Relaxed structures from a DFT study of Ruddlesden-Popper Sr4Ti3O10; (001) film at -0.5% biaxial strain

They can include metastable forms, forms that only their symmetry keeps from distorting, and reference structures, such as a clean host or a free molecule. Many lattices were held, and may come from another functional. Learned potentials proposed many of the starting structures, and made any amorphous part.

A crystal, started in the Ruddlesden–Popper n = 3 structure (Sr4Ti3O10), loosely relaxed in PBEsol while clamped as a (001) film:
{"group": "I4/mmm", "cell": {"a": 3.867, "c": 28.096}, "sites": [["O", "4c", 0, 0.5, 0], ["O", "4e", 0, 0, 0.2904], ["O", "4e", 0, 0, 0.4304], ["O", "8g", 0, 0.5, 0.1391], ["Sr", "4e", 0, 0, 0.0686], ["Sr", "4e", 0, 0, 0.2026], ["Ti", "2b", 0, 0, 0.5], ["Ti", "4e", 0, 0, 0.3597]]}

A crystal, started in the Ruddlesden–Popper n = 3 structure (Sr4Ti3O10), relaxed in PBEsol while clamped as a (001) film:
{"group": "Cmce", "cell": {"a": 28.119, "b": 5.469, "c": 5.469}, "sites": [["O", "8d", 0.0695, 0, 0], ["O", "8d", 0.2096, 0, 0], ["O", "8f", 0, 0.225, 0.275], ["O", "16g", 0.1391, 0.2449, 0.7449], ["Sr", "8d", 0.069, 0, 0.5], ["Sr", "8d", 0.2026, 0, 0.5], ["Ti", "4a", 0, 0, 0], ["Ti", "8d", 0.1403, 0, 0]]}

A crystal, started in the Ruddlesden–Popper n = 3 structure (Sr4Ti3O10), relaxed in r2SCAN+rVV10 while clamped as a (001) film:
{"group": "Cmce", "cell": {"a": 28.178, "b": 5.478, "c": 5.478}, "sites": [["O", "8d", 0.0695, 0, 0], ["O", "8d", 0.2094, 0, 0], ["O", "8f", 0, 0.2335, 0.2665], ["O", "16g", 0.1389, 0.2474, 0.7474], ["Sr", "8d", 0.0688, 0, 0.5], ["Sr", "8d", 0.2027, 0, 0.5], ["Ti", "4a", 0, 0, 0], ["Ti", "8d", 0.1401, 0, 0]]}

A crystal, started in the Ruddlesden–Popper n = 3 structure (Sr4Ti3O10), relaxed in LDA while clamped as a (001) film:
{"group": "Cmce", "cell": {"a": 27.871, "b": 5.416, "c": 5.416}, "sites": [["O", "8d", 0.0696, 0, 0], ["O", "8d", 0.2098, 0, 0], ["O", "8f", 0, 0.2212, 0.2788], ["O", "16g", 0.1391, 0.2437, 0.7437], ["Sr", "8d", 0.0692, 0, 0.5], ["Sr", "8d", 0.2027, 0, 0.5], ["Ti", "4a", 0, 0, 0], ["Ti", "8d", 0.1403, 0, 0]]}
